Relaxed structures: amorphous SiO2/HfO2 with an oxide layer of 75% La and 25% Ce

Each slab has the added oxide between SiO2 below and HfO2 above. Learned potentials melted, quenched and relaxed it. DFT then relaxed only its middle, for up to 12 steps.

A slab (Ce2Hf24La6O109Si24), relaxed in r2SCAN:
165
Lattice="10.5 0 0 0 10.5 0 0 0 31" pbc="T T F"
O 4.485 0.013 5.484
O 4.401 7.62 5.546
O 4.502 2.638 6.03
O 2.312 8.982 6.124
Si 3.951 9.093 6.082
O 3.802 5.15 6.226
Si 5.057 1.201 6.481
O 6.688 1.162 6.645
Si 4.222 6.594 6.827
O 2.048 3.235 6.858
Si 3.596 3.694 6.874
O 0.42 6.954 7.26
Si 1.615 8.083 7.333
O 8.996 0.065 7.532
O 10.227 4.294 7.483
O 4.698 9.013 7.546
O 5.656 6.439 7.569
O 2.917 7.122 7.742
O 8.428 6.353 7.759
Si 7.608 0.792 7.962
O 4.47 0.941 7.998
Si 0.862 3.185 7.958
Si 9.959 5.845 7.999
O 0.477 1.61 8.141
O 0.916 9.347 8.134
Si 10.395 0.1 8.395
O 4.059 3.789 8.421
Si 6.963 6.134 8.461
Si 5.059 10.08 8.694
O 8.03 2.126 8.833
O 6.933 4.547 8.752
O 6.671 10.283 8.86
O 1.39 3.783 9.385
O 10.087 5.671 9.585
Si 7.193 3.231 9.656
O 6.754 7.167 9.705
O 10.02 0.047 9.953
O 5.744 2.646 10.041
Si 4.267 3.325 10.007
O 4.829 9.246 10.069
Si 0.755 4.901 10.414
O 3.321 2.196 10.721
Si 5.894 8.139 10.673
O 1.735 6.184 10.828
O 4.3 4.665 10.968
O 8.026 3.4 11.065
O 1.184 8.844 11.058
Si 0.271 10.167 11.326
O 7.61 0.831 11.453
O 4.859 7.249 11.584
Si 0.889 7.369 11.621
O 6.966 8.829 11.682
O 1.281 0.835 11.778
O 0.284 4.334 11.833
O 9.843 7.044 11.761
Si 2.811 1.373 12.082
Si 5.06 5.654 12.063
Si 7.884 2.226 12.215
O 6.618 5.428 12.198
O 9.533 9.789 12.335
Si 7.907 9.997 12.323
O 3.72 0.094 12.513
O 9.355 2.099 12.946
La 8.732 5.492 12.88
O 1.566 7.312 13.137
O 2.732 2.44 13.313
O 6.822 2.503 13.36
La 2.07 4.716 13.486
O 4.268 5.574 13.474
Ce 4.51 8.885 13.725
O 7.424 10.223 13.857
O 6.073 7.813 14.321
Si 9.827 2.264 14.472
O 9.711 7.254 14.512
Si 0.776 7.621 14.572
O 10.261 3.838 14.687
O 1.062 9.193 14.84
O 0.492 1.243 14.966
Hf 6.547 1.358 15.101
O 4.793 0.197 15.18
O 8.567 2.224 15.534
O 1.533 6.588 15.52
O 2.742 4.249 15.607
O 7.695 5.396 15.569
La 3.185 2.011 15.727
O 5.388 2.855 15.692
La 8.003 8.469 15.68
La 5.292 5.364 15.772
O 3.858 8.271 15.783
Si 0.665 10.362 15.908
Hf 8.97 4.189 16.349
O 7.01 0.057 16.593
O 9.801 9.988 16.642
O 1.925 0.173 16.861
O 6.235 7.654 17.094
Hf 2.022 5.482 17.152
Ce 4.738 9.403 17.203
O 10.464 4.96 17.38
O 3.954 5.364 17.689
O 8.598 3.32 18.114
O 8.805 7.85 18.247
O 1.996 3.807 18.324
O 3.54 1.642 18.393
O 5.774 3.45 18.424
La 8.742 0.478 18.553
O 0.358 1.646 18.597
O 1.533 6.925 18.645
O 3.005 9.343 18.933
O 6.415 9.681 18.907
Hf 6.947 7.647 18.958
Hf 2.025 0.632 19.147
Hf 3.925 3.573 19.084
Hf 0.083 3.708 19.142
O 4.868 7.462 19.423
O 7.013 5.753 19.595
Hf 10.241 7.503 19.645
Hf 7.23 3.456 19.719
Hf 2.92 7.62 19.997
O 10.139 5.545 20.24
O 9.777 9.589 20.17
O 6.577 1.561 20.412
O 3.595 5.189 20.432
O 9.212 2.71 20.494
O 1.282 3.545 20.799
Hf 5.788 10.117 20.768
Hf 5.385 6.035 20.911
O 3.939 2.622 21.001
O 1.226 8.062 21.018
O 1.43 0.789 21.11
O 6.069 4.06 21.161
O 6.64 8.254 21.181
O 3.961 10.291 21.396
O 9.189 7.484 21.537
O 3.805 7.342 21.902
Hf 0.118 2.314 21.965
Hf 2.833 4.008 22.149
Hf 5.568 2.378 22.329
Hf 10.255 9.271 22.306
Hf 10.336 5.881 22.4
O 6.391 0.259 22.548
O 6.352 6.041 22.599
O 1.846 5.629 22.693
Hf 2.749 0.538 22.928
O 9.939 3.963 22.974
Hf 7.612 7.581 23.009
O 9.898 0.795 23.07
O 1.997 2.466 23.1
O 4.631 4.09 23.202
O 1.464 9.593 23.231
O 7.419 2.67 23.266
O 0.377 7.504 23.479
Hf 2.469 7.662 23.483
O 8.554 9.26 23.627
O 8.675 6.003 23.715
O 4.465 1.28 23.752
Hf 8.187 0.919 24.186
Hf 5.273 5.803 24.225
O 3.586 9.394 24.183
Hf 5.505 9.845 24.165
O 6.071 7.874 24.335
Hf 8.311 4.046 24.4
O 3.519 6.534 24.727
O 6.657 4.804 25.199
O 8.91 2.39 25.305
O 6.745 0.227 25.356

A slab (Ce2Hf24La6O109Si24), relaxed in r2SCAN:
165
Lattice="10.5 0 0 0 10.5 0 0 0 30" pbc="T T F"
O 0.985 2.749 5.452
O 1.237 5.369 5.579
O 4.037 5.784 5.65
O 2.121 0.061 5.826
O 10.129 0.573 5.827
O 2.299 7.861 5.804
O 9.185 4.072 6.035
Si 0.334 4.105 6.149
O 6.572 4.59 6.138
Si 2.515 6.272 6.127
O 8.583 8.67 6.131
Si 1.067 1.28 6.161
O 7.373 2.01 6.214
O 6.233 7.219 6.198
Si 5.492 5.781 6.464
Si 7.741 3.559 6.666
Si 1.964 9.177 6.701
Si 9.562 9.841 6.74
O 6.373 9.893 6.671
Si 7.108 8.425 6.83
Si 7.122 0.737 7.229
O 0.416 9.106 7.251
O 1.441 1.63 7.73
O 2.531 6.176 7.745
O 8.574 0.166 7.756
O 0.587 4.054 7.75
O 5.068 5.57 8.024
O 2.905 9.26 8.027
O 7.752 3.458 8.321
O 3.155 3.699 8.295
O 7.347 8.009 8.39
O 6.284 1.317 8.486
Si 1.657 3.068 8.467
Si 3.575 5.255 8.579
Si 6.925 2.57 9.404
Si 2.424 8.963 9.546
O 1.111 7.989 9.765
O 1.273 2.852 9.982
Si 7.368 7.728 9.991
O 5.905 3.636 10.16
O 3.93 5.441 10.15
O 8.968 7.612 10.242
O 2.093 10.425 10.17
O 6.552 6.332 10.337
O 7.989 1.995 10.472
O 3.576 8.308 10.491
Si 5.475 5.151 10.652
Si 10.376 8.106 10.829
O 6.77 8.962 10.861
O 10.383 9.681 11.292
Si 1.024 2.845 11.552
Si 1.333 10.36 11.604
O 9.96 3.143 11.879
O 5.821 0.805 11.974
Si 8.539 2.338 11.968
Si 3.476 8.373 12.129
O 1.239 1.336 12.206
O 0.139 7.273 12.201
Si 6.155 9.762 12.153
O 1.985 3.81 12.347
O 5.277 5.053 12.303
O 2.227 9.348 12.533
O 7.538 3.342 12.702
O 4.854 8.954 12.691
O 8.847 0.968 12.811
O 3.335 6.905 12.798
O 8.137 6.98 13.052
La 5.225 2.541 13.375
Si 4.388 5.887 13.492
Si 9.629 7.419 13.475
O 7.129 9.601 13.483
Si 8.547 10.296 13.893
O 9.631 9.021 13.981
Ce 7.452 5.215 14.159
O 3.721 4.73 14.387
O 5.534 6.573 14.395
O 3.384 1.881 14.49
La 1.633 3.38 14.545
O 10.032 6.364 14.646
O 6.59 3.564 15.127
O 8.475 0.358 15.387
La 6.188 8.55 15.955
O 4.692 10.196 16.027
O 7.756 5.762 16.184
O 1.401 1.313 16.307
Hf 3.484 1.149 16.371
O 1.932 4.605 16.421
Hf 9.649 6.314 16.677
La 10.203 10.048 16.74
O 4.405 2.839 16.859
Ce 3.894 5.19 16.86
O 0.699 7.745 16.941
O 4.582 7.312 17.064
O 8.486 8.169 17.061
O 9.778 4.31 17.152
La 7.596 3.28 17.406
La 0.962 2.914 18.184
O 9.623 1.324 18.364
O 5.759 4.422 18.371
O 3.151 1.276 18.535
O 6.305 9.257 18.515
O 6.284 1.649 18.694
O 2.998 4.003 18.727
O 2.85 6.529 18.733
O 9.733 6.584 18.778
Hf 1.131 7.748 18.892
Hf 4.618 2.778 19.047
O 6.381 6.856 18.982
Hf 4.575 7.988 19.074
Hf 8.015 8.052 19.075
O 2.606 9.102 19.082
O 10.263 9.26 19.136
O 8.074 4.305 19.817
Hf 6.373 0.24 20.151
Hf 9.651 0.445 20.201
O 0.88 4.262 20.179
Hf 6.319 5.315 20.243
Hf 2.958 0.215 20.257
Hf 2.796 5.254 20.325
Hf 9.695 5.326 20.366
O 4.673 9.537 20.429
O 8.053 9.566 20.361
O 1.084 1.156 20.602
O 4.62 4.173 20.633
O 4.542 1.513 20.734
O 4.487 6.732 20.712
O 1.069 6.779 20.736
O 8.033 1.511 20.79
O 8.115 6.746 20.795
O 2.801 0.31 22.397
O 6.31 0.314 22.394
O 9.811 0.313 22.39
O 2.799 5.562 22.398
O 6.308 5.567 22.394
O 9.806 5.566 22.401
O 2.804 2.834 22.596
O 6.306 2.838 22.587
O 9.805 2.841 22.588
O 2.814 8.087 22.593
O 6.313 8.09 22.585
O 9.816 8.088 22.593
Hf 1.053 1.72 22.88
Hf 4.556 1.723 22.882
Hf 8.058 1.722 22.876
Hf 1.063 6.971 22.887
Hf 4.563 6.974 22.88
Hf 8.062 6.973 22.881
Hf 2.805 4.306 23.982
Hf 6.308 4.308 23.976
Hf 9.805 4.306 23.982
Hf 2.814 9.556 23.982
Hf 6.316 9.556 23.977
Hf 9.816 9.559 23.977
O 4.559 0.347 24.35
O 8.067 0.347 24.345
O 4.555 5.598 24.348
O 1.057 0.345 24.351
O 1.051 3.154 24.409
O 4.559 3.158 24.407
O 8.055 3.157 24.404
O 1.057 5.595 24.359
O 8.054 5.599 24.354
O 1.067 8.403 24.414
O 4.569 8.406 24.408
O 8.062 8.406 24.406

A slab (Ce2Hf24La6O109Si24), relaxed in r2SCAN:
165
Lattice="10.5 0 0 0 10.5 0 0 0 30" pbc="T T F"
O 5.09 1.649 5.469
O 2.459 2.173 5.485
O 3.092 10.142 5.452
O 7.808 2.2 5.734
O 2.63 7.328 5.759
Si 3.602 1.123 5.954
O 10.441 2.784 6.049
O 6.095 4.151 5.996
O 2.141 4.635 6.142
O 9.418 0.23 6.213
Si 6.279 2.517 6.186
O 0.182 6.115 6.204
Si 3.26 8.761 6.302
Si 1.507 3.139 6.381
Si 9.194 1.832 6.511
Si 1.749 6.162 6.535
O 4.846 8.746 6.525
O 8.343 5.433 6.641
O 9.32 8.074 6.769
O 6.265 6.781 6.941
Si 6.777 5.261 6.986
Si 9.443 6.507 7.14
O 7.219 9.412 7.064
Si 8.832 9.543 7.165
Si 6.088 8.315 7.432
O 3.617 1.126 7.585
O 6.202 2.205 7.785
O 2.619 8.9 7.78
O 1.699 2.822 7.976
O 8.988 1.961 8.135
O 1.749 6.509 8.142
O 6.53 4.688 8.486
Si 3.077 2.262 8.612
O 4.138 3.494 8.712
O 9.324 9.931 8.664
O 9.465 6.393 8.772
Si 5.746 3.326 8.863
Si 2.61 7.685 8.854
O 5.972 8.357 9.064
O 3.969 6.852 9.168
Si 9.317 0.904 9.329
O 0.286 1.087 9.94
O 2.792 1.763 10.108
Si 5.202 7.366 10.113
O 2.081 8.351 10.213
O 8.311 4.631 10.327
Si 9.451 5.755 10.267
O 6.081 3.289 10.442
O 8.225 1.04 10.525
O 6.048 6.077 10.666
O 0.278 4.979 10.81
Si 6.816 4.671 10.931
Si 1.47 1.387 10.962
O 9.025 6.882 11.376
O 4.798 8.223 11.386
O 0.036 9.014 11.487
Si 1.651 8.964 11.649
O 1.994 0.095 11.83
O 7.976 9.255 11.845
Si 8.122 0.406 12.008
O 1.008 2.578 11.958
Si 9.285 8.284 12.134
Si 0.552 4.147 12.205
O 6.985 4.53 12.52
O 6.781 0.832 12.84
O 9.376 0.708 12.948
O 2.132 8.146 12.91
O 1.783 4.774 12.986
O 9.655 4.188 13.119
La 5.956 8.342 13.265
Si 8.099 4.295 13.651
O 9.351 8.179 13.743
Si 6.587 1.722 14.233
O 5.13 2.339 14.272
La 2.625 6.39 14.265
O 4.893 6.593 14.302
La 3.174 1.178 14.366
O 7.747 2.875 14.366
O 4.694 9.849 14.482
O 7.872 5.494 14.71
O 1.293 10.383 14.917
Ce 9.876 0.098 14.985
O 6.984 0.769 15.533
O 0.743 5.444 15.542
La 9.436 6.843 15.717
O 6.723 8.269 15.858
O 9.807 2.029 16.19
O 2.062 2.518 16.204
La 5.764 6.11 16.262
Hf 5.498 9.821 16.297
Hf 0.406 3.707 16.401
O 9.401 9.124 16.588
O 4.109 0.897 16.671
O 3.567 5.502 16.725
O 9.109 4.574 17.074
O 4.221 8.541 17.237
La 7.957 2.059 17.61
Hf 2.876 1.716 17.901
O 6.547 10.377 18.169
O 1.605 0.037 18.285
O 1.236 3.939 18.256
O 6.631 4.022 18.255
O 9.621 6.927 18.298
O 6.985 6.896 18.432
Ce 8.38 8.916 18.42
Hf 2.882 5.261 18.5
O 1.995 7.16 18.564
Hf 3.002 9.01 18.716
Hf 8.375 5.253 18.837
O 9.272 0.476 18.894
O 3.832 3.279 18.884
O 3.886 0.448 19.295
O 9.079 3.276 19.353
O 4.503 5.653 19.628
Hf 0.398 0.06 19.949
Hf 5.556 3.747 19.887
Hf 0.427 7.113 19.945
O 4.489 8.61 20.013
Hf 5.646 10.498 19.993
Hf 0.325 3.722 20.099
Hf 5.813 7.115 20.064
O 9.789 8.787 20.108
O 6.397 1.898 20.29
O 9.713 5.494 20.348
O 1.291 1.9 20.401
O 1.729 5.326 20.461
O 6.918 5.306 20.536
O 1.731 8.927 20.473
O 6.977 8.874 20.475
O 0.469 0.129 22.133
O 5.719 0.124 22.145
O 0.465 3.625 22.134
O 5.715 3.619 22.147
O 0.467 7.127 22.135
O 5.716 7.115 22.147
O 2.999 0.124 22.329
O 8.247 0.122 22.339
O 2.994 3.628 22.331
O 8.242 3.619 22.347
O 2.996 7.127 22.331
O 8.245 7.121 22.342
Hf 1.881 1.875 22.613
Hf 7.13 1.869 22.634
Hf 1.88 5.376 22.615
Hf 7.13 5.37 22.633
Hf 1.881 8.876 22.615
Hf 7.133 8.871 22.629
Hf 4.465 0.122 23.726
Hf 9.722 0.123 23.724
Hf 4.463 3.623 23.727
Hf 9.722 3.62 23.726
Hf 4.463 7.122 23.727
Hf 9.72 7.122 23.725
O 0.517 1.875 24.091
O 3.318 1.875 24.142
O 5.76 1.869 24.106
O 0.516 5.373 24.092
O 3.318 5.377 24.147
O 5.761 5.368 24.106
O 0.515 8.878 24.09
O 3.317 8.874 24.15
O 5.76 8.872 24.096
O 8.575 1.869 24.159
O 8.576 5.373 24.155
O 8.574 8.874 24.155

A slab (Ce2Hf24La6O109Si24), relaxed in r2SCAN:
165
Lattice="10.5 0 0 0 10.5 0 0 0 30" pbc="T T F"
O 4.387 8.602 5.444
O 2.157 7.042 5.584
O 7.006 9.18 5.609
O 1.742 9.541 5.662
O 4.971 0.527 5.854
O 9.665 8.575 5.871
Si 2.89 8.423 6.019
Si 5.517 9.542 6.161
O 5.868 2.868 6.298
O 2.182 4.626 6.323
O 10.315 5.756 6.264
O 10.125 0.453 6.391
O 7.888 6.806 6.367
Si 8.16 8.385 6.443
O 8.047 4.34 6.468
Si 0.329 9.527 6.481
O 3.144 2.26 6.607
Si 1.388 6 6.561
Si 4.702 1.822 6.765
O 0.4 2.81 6.782
Si 8.85 5.644 6.932
Si 1.938 3.24 7.086
Si 7.188 3.207 7.19
O 8.286 2.009 7.346
Si 9.874 1.693 7.363
O 3.113 8.473 7.636
O 5.635 9.435 7.774
O 8.072 8.752 8.037
O 0.643 9.047 8.019
O 1.496 6.551 8.093
O 4.987 1.571 8.358
O 8.966 5.626 8.556
Si 1.843 8.073 8.56
O 1.97 3.516 8.671
O 6.578 3.609 8.66
O 10.328 1.296 8.848
Si 6.776 9.222 8.901
Si 5.466 2.689 9.435
O 7.237 10.443 9.85
O 4.186 3.524 9.883
O 6.211 8.038 9.851
Si 2.605 3.236 10.136
Si 9.203 6.07 10.085
O 9.778 7.592 10.207
O 1.821 8.2 10.172
Si 0.511 1.201 10.31
O 2.085 1.671 10.374
O 5.943 1.955 10.783
O 10.162 4.973 10.827
O 0.248 10.177 10.811
O 7.784 6.031 10.899
Si 0.386 8.567 10.904
Si 6.453 0.488 11.167
O 10.271 2.247 11.288
Si 5.653 8.253 11.347
O 2.31 4.197 11.398
O 5.243 9.899 11.444
O 8.183 3.617 11.772
Si 9.81 3.693 11.797
O 4.344 7.404 11.751
Si 7.31 4.96 12.015
O 5.739 4.638 12.206
O 7.385 0.607 12.473
O 0.25 8.181 12.477
O 6.702 8.143 12.557
Ce 3.559 5.467 12.752
O 10.361 3.975 13.291
O 7.673 5.434 13.552
O 2.25 7.01 13.742
Si 1.127 8.174 13.891
La 4.228 8.801 13.926
Si 7.053 0.907 14.04
La 8.223 7.649 14.118
O 1.879 9.576 14.156
O 6.703 2.454 14.293
O 4.05 3.769 14.312
Hf 6.013 4.337 14.394
O 4.949 6.215 14.382
O 5.847 10.467 14.614
Si 10.473 3.515 14.853
O 8.254 0.257 14.966
O 0.81 2.115 14.981
O 10.487 8 15.043
O 9.043 3.453 15.571
O 0.947 4.556 15.66
La 0.034 0.056 15.893
O 6.909 8.168 15.874
La 2.816 2.958 16.074
O 3.987 8.453 16.077
O 6.622 4.783 16.256
Hf 6.822 10.029 16.561
O 4.953 0.661 17.017
La 5.21 6.674 17.031
O 3.08 5.191 17.103
O 2.04 0.287 17.159
Hf 8.029 3.719 17.263
Ce 1.206 6.017 17.424
O 8.662 9.909 17.526
O 7.56 1.791 17.591
Hf 3.683 9.683 17.635
O 10.475 1.729 17.955
O 9.624 4.552 18.206
O 5.723 9.061 18.177
O 0.021 7.552 18.291
O 3.049 7.713 18.379
O 2.967 2.699 18.535
O 6.548 3.899 18.82
Hf 8.872 0.901 18.949
Hf 1.633 1.145 19.056
La 5.523 1.622 19.104
O 6.479 6.732 19.216
O 3.322 0.096 19.431
O 1.587 5.319 19.701
O 0.066 10.364 19.724
O 7.195 0.082 19.838
Hf 10.146 8.464 19.994
Hf 6.5 8.64 20.033
Hf 2.988 3.843 20.206
Hf 9.909 4.126 20.18
O 4.276 5.432 20.176
Hf 3.075 7.063 20.193
O 8.775 2.504 20.31
Hf 6.464 5.085 20.338
O 1.256 2.682 20.605
O 8.411 5.247 20.658
O 8.329 8.064 20.682
O 4.688 2.869 20.777
O 1.294 7.796 20.783
O 4.721 8.049 20.771
O 3.016 3.978 22.369
O 6.518 3.974 22.369
O 10.015 3.977 22.368
O 3.023 9.223 22.365
O 6.517 9.226 22.367
O 10.024 9.228 22.364
O 3.019 1.449 22.555
O 6.514 1.449 22.56
O 10.016 1.452 22.562
O 3.017 6.698 22.565
O 6.521 6.696 22.557
O 10.013 6.7 22.563
Hf 1.267 2.567 22.848
Hf 1.266 7.814 22.848
Hf 4.77 7.814 22.849
Hf 8.266 7.816 22.848
Hf 4.766 2.569 22.85
Hf 8.265 2.567 22.85
Hf 3.019 10.479 23.946
Hf 10.018 10.479 23.948
Hf 3.014 5.228 23.955
Hf 6.517 5.23 23.952
Hf 10.012 5.229 23.953
Hf 6.516 10.481 23.951
O 1.264 3.933 24.324
O 4.763 3.936 24.325
O 8.264 3.937 24.324
O 1.271 9.183 24.319
O 4.77 9.186 24.321
O 8.271 9.189 24.316
O 1.271 1.125 24.372
O 4.764 1.13 24.378
O 8.265 1.129 24.377
O 1.26 6.375 24.378
O 4.769 6.378 24.376
O 8.263 6.381 24.383

A slab (Ce2Hf24La6O109Si24), relaxed in r2SCAN:
165
Lattice="10.5 0 0 0 10.5 0 0 0 29" pbc="T T F"
O 2.104 0.169 5.113
O 1.002 2.716 5.051
O 2.278 7.878 5.072
O 9.487 4.816 5.168
O 1.642 5.239 5.179
O 3.65 2.209 5.316
O 10.461 9.365 5.375
Si 0.465 4.179 5.593
Si 2.14 1.703 5.665
Si 1.547 9.244 5.654
O 7.857 9.764 5.721
O 6.905 5.936 5.816
O 4.192 6.049 5.758
Si 2.596 6.413 5.777
O 9.032 7.354 5.758
O 5.622 3.816 5.915
Si 8.516 5.862 6.029
O 6.033 1.217 6.087
Si 9.152 8.893 6.187
Si 4.952 2.414 6.263
Si 5.515 5.344 6.43
Si 6.982 0.121 6.79
O 0.287 3.91 7.183
O 2.01 1.713 7.301
O 2.138 6.531 7.332
O 1.738 9.137 7.258
O 8.753 5.523 7.593
O 6.092 9.52 7.619
O 8.085 0.843 7.773
O 4.447 2.524 7.814
O 9.304 9.105 7.822
O 5.449 5.414 8.066
O 3.814 0.083 8.181
Si 2.284 7.912 8.155
Si 3.244 1.565 8.344
Si 9.769 4.477 8.283
O 3.886 8.082 8.403
Si 4.805 9.402 8.59
Si 8.882 10.347 8.856
O 8.932 3.421 9.117
O 0.234 5.384 9.254
Si 5.298 4.943 9.628
O 1.592 7.691 9.581
O 2.57 1.97 9.725
O 9.92 0.674 9.826
O 4.078 3.973 10.05
O 9.622 7.658 10.035
O 7.969 9.637 10.036
O 6.597 4.112 10.126
Si 0.399 6.715 10.119
O 5.193 9.165 10.158
O 7.032 7.287 10.31
O 4.779 6.297 10.41
Si 8.157 3.776 10.526
Si 8.31 8.178 10.739
Si 2.931 3.147 10.774
Si 5.542 7.658 10.786
O 8.478 2.369 11.331
O 1.725 4.105 11.258
O 8.747 5.032 11.281
Si 9.684 1.247 11.389
O 0.719 6.477 11.697
O 0.636 1.742 12.025
O 3.323 2.24 12.073
O 9.151 0.162 12.449
O 5.363 7.99 12.357
O 8.361 8.147 12.356
Si 1.256 5.124 12.451
Si 2.02 1.631 12.909
La 6.782 10.022 13.022
O 2.675 5.63 13.143
O 2.251 0.127 13.426
La 8.515 5.785 13.401
O 6.873 4.104 13.531
O 0.189 4.614 13.528
Ce 3.469 8.159 13.643
O 2.172 2.616 14.243
O 6.317 1.445 14.339
La 10.166 9.49 14.29
O 4.738 9.444 14.549
Si 6.478 3.074 14.665
Hf 3.411 4.565 14.687
O 1.903 8.434 14.895
O 7.853 9.658 14.946
O 9.855 7.187 15.08
O 4.921 3.366 15.198
O 4.103 6.446 15.322
O 9.732 0.933 15.548
La 3.777 0.979 15.531
O 7.21 6.413 15.532
O 7.627 2.978 15.847
La 0.319 2.993 15.968
O 2.07 4.666 15.975
Ce 7.694 0.842 16.313
La 1.56 6.905 16.615
Hf 5.617 6.916 16.672
Hf 8.757 6.89 16.731
O 2.109 1.653 17.056
O 9.971 5.196 17.091
O 5.324 1.134 17.172
O 7.206 8.182 17.456
O 10.088 8.276 17.463
O 4.603 8.273 17.794
O 5.804 5.391 17.852
O 10.269 1.939 18.241
O 1.692 5.33 18.439
O 1.956 8.572 18.489
O 7.376 1.415 18.588
O 8.534 6.298 18.851
Hf 1.885 1.64 19.033
Hf 5.215 1.536 19.074
Hf 10.24 5.067 19.121
O 3.566 2.933 19.156
O 3.478 0.324 19.312
Hf 0.121 8.743 19.293
Hf 6.999 5.057 19.437
Hf 3.66 8.644 19.441
Hf 7.149 8.666 19.396
O 8.801 9.791 19.489
Hf 8.975 1.636 19.635
O 8.718 3.728 19.609
Hf 2.981 4.829 19.742
O 3.618 6.678 19.875
O 5.85 10.098 19.909
O 0.725 0.097 19.983
O 5.969 3.366 19.984
O 1.024 3.473 20.011
O 0.313 6.865 20.04
O 6.289 6.929 20.05
O 2.139 1.626 21.611
O 7.386 1.622 21.599
O 2.142 5.124 21.618
O 7.389 5.129 21.602
O 2.139 8.619 21.611
O 7.388 8.621 21.606
O 4.859 1.615 21.799
O 10.115 1.625 21.801
O 4.865 5.118 21.808
O 10.116 5.121 21.805
O 4.863 8.615 21.806
O 10.114 8.623 21.799
Hf 0.733 3.373 22.1
Hf 5.976 3.367 22.083
Hf 0.733 6.872 22.096
Hf 5.982 6.868 22.093
Hf 0.731 10.372 22.091
Hf 5.977 10.367 22.088
Hf 3.395 1.614 23.196
Hf 8.642 1.622 23.185
Hf 3.398 5.115 23.201
Hf 8.643 5.121 23.188
Hf 3.395 8.613 23.197
Hf 8.646 8.622 23.188
O 2.103 3.366 23.575
O 4.547 3.361 23.619
O 7.351 3.374 23.551
O 9.791 3.37 23.621
O 2.103 6.874 23.573
O 4.547 6.863 23.624
O 7.353 6.873 23.567
O 9.792 6.874 23.614
O 2.103 10.371 23.562
O 4.546 10.364 23.621
O 7.351 10.378 23.557
O 9.792 10.372 23.614

A slab (Ce2Hf24La6O109Si24), relaxed in r2SCAN:
165
Lattice="10.5 0 0 0 10.5 0 0 0 30" pbc="T T F"
O 3.56 4.599 5.41
O 1.228 3.155 5.613
O 5.62 2.829 5.737
O 6.222 5.467 5.665
O 1.014 5.761 5.763
O 0.452 0.403 6.008
O 6.392 0.08 6.121
Si 5.069 4.354 6.057
Si 2.032 4.522 6.062
O 8.871 6.285 6.078
O 6.923 8.059 6.186
O 0.21 8.219 6.268
Si 7.275 6.494 6.419
Si 0.953 1.858 6.574
Si 10.4 6.647 6.564
Si 6.131 1.59 6.689
Si 10.399 9.663 6.941
Si 7.186 9.444 7
O 8.786 9.761 7.111
O 2.431 1.623 7.184
O 7.603 1.926 7.248
O 10.278 2.245 7.628
O 4.848 4.446 7.664
O 2.263 4.556 7.674
O 5.017 1.381 7.842
O 8.531 4.134 8.004
O 7.056 6.276 8.011
Si 8.781 2.547 8.136
O 0.083 6.417 8.175
Si 3.51 1.493 8.376
O 0.661 9.747 8.386
O 6.623 9.384 8.536
Si 3.548 4.322 8.633
Si 7.683 5.137 8.942
O 3.064 0.186 9.185
O 3.448 2.837 9.28
O 8.728 2.078 9.641
Si 1.546 10.218 9.703
Si 10.28 6.363 9.784
O 6.594 4.399 9.9
O 3.496 5.28 9.93
O 8.735 5.817 9.949
Si 6.578 9.349 10.114
O 0.57 0.88 10.336
O 10.201 7.9 10.36
O 5.41 8.283 10.516
O 6.275 0.358 10.617
O 0.708 5.513 10.745
Si 9.742 1.68 10.82
O 7.895 8.847 10.871
O 1.99 9.273 10.959
Si 6.402 4.047 11.469
Si 3.611 5.055 11.529
Si 9.263 8.363 11.59
O 8.691 0.773 11.71
O 10.136 2.816 11.849
O 4.814 3.98 11.798
Si 7.072 1.012 11.877
O 6.951 2.617 11.867
Si 4.968 7.858 11.986
O 4.088 6.519 12.073
O 7.079 5.141 12.43
O 8.872 7.017 12.498
Si 2.375 9.324 12.565
O 2.574 4.586 12.669
O 4.077 9.025 12.688
O 9.93 9.305 12.689
La 0.183 4.793 12.923
O 6.251 7.561 12.985
O 2.099 0.31 13.162
O 6.547 0.4 13.229
Si 7.514 6.462 13.274
O 1.795 8.101 13.43
La 10.163 1.024 13.787
La 3.053 2.335 14.003
O 1.062 2.825 14.239
O 7.976 6.207 14.747
La 3.117 6.486 14.657
Ce 5.896 9.394 14.739
La 10.075 8.083 14.857
O 0.621 5.938 14.991
O 7.673 8.757 15.259
O 9.396 0.293 15.628
O 3.868 10.181 15.675
O 4.782 7.752 15.912
O 6.133 0.794 16.065
O 2.691 4.721 16.227
O 3.787 2.103 16.344
O 2.058 7.574 16.353
Si 4.633 0.749 16.67
O 8.104 2.772 16.767
Hf 8.131 0.792 17.121
Hf 1.072 5.837 17.135
O 9.934 8.352 17.059
Hf 3.428 8.677 17.277
La 7.677 7.527 17.472
O 9.774 5.323 17.745
Hf 3.396 3.543 17.75
O 7.15 9.7 17.962
O 4.47 0.031 18.127
O 5.158 3.969 18.09
O 1.919 9.898 18.102
Hf 7.145 3.542 18.266
O 9.555 0.472 18.632
O 6.695 1.625 18.674
O 6.967 5.679 18.662
O 1.066 7.081 18.74
O 2.179 4.782 18.812
O 3.852 7.575 18.84
Hf 0.059 8.966 18.866
O 2.841 2.287 19.354
O 9.121 7.73 19.486
O 8.497 3.365 19.726
Hf 6.211 10.378 19.727
Hf 2.552 0.222 19.876
Ce 9.51 5.557 19.91
O 6.254 8.344 19.905
Hf 5.974 6.516 20.314
Hf 2.47 7.033 20.255
Hf 9.447 1.65 20.356
O 1.715 8.839 20.378
O 0.345 3.215 20.493
Hf 2.106 3.74 20.635
O 4.35 0.123 20.755
O 7.814 0.453 20.85
O 0.743 0.624 20.755
O 4.125 5.726 20.844
O 1.089 5.618 20.943
O 7.674 5.725 20.994
O 2.509 1.792 22.523
O 6.011 1.796 22.52
O 9.503 1.799 22.525
O 2.525 7.042 22.517
O 6.018 7.045 22.517
O 9.511 7.046 22.523
O 2.517 4.514 22.716
O 6.017 4.517 22.719
O 9.517 4.52 22.726
O 2.514 9.767 22.712
O 6.018 9.77 22.711
O 9.516 9.769 22.715
Hf 0.765 0.382 23.006
Hf 4.265 0.384 23.001
Hf 7.765 0.388 23.004
Hf 0.769 5.63 23.006
Hf 4.269 5.633 23.003
Hf 7.766 5.636 23.009
Hf 2.515 3.046 24.109
Hf 6.014 3.046 24.109
Hf 9.513 3.047 24.113
Hf 2.519 8.295 24.101
Hf 6.018 8.298 24.101
Hf 9.517 8.299 24.106
O 0.759 1.75 24.479
O 4.264 1.753 24.476
O 7.758 1.754 24.481
O 0.769 4.192 24.538
O 4.263 4.196 24.534
O 7.764 4.197 24.538
O 0.774 7.001 24.473
O 4.273 7.003 24.474
O 7.763 7.005 24.481
O 0.767 9.442 24.532
O 4.266 9.445 24.526
O 7.769 9.448 24.529
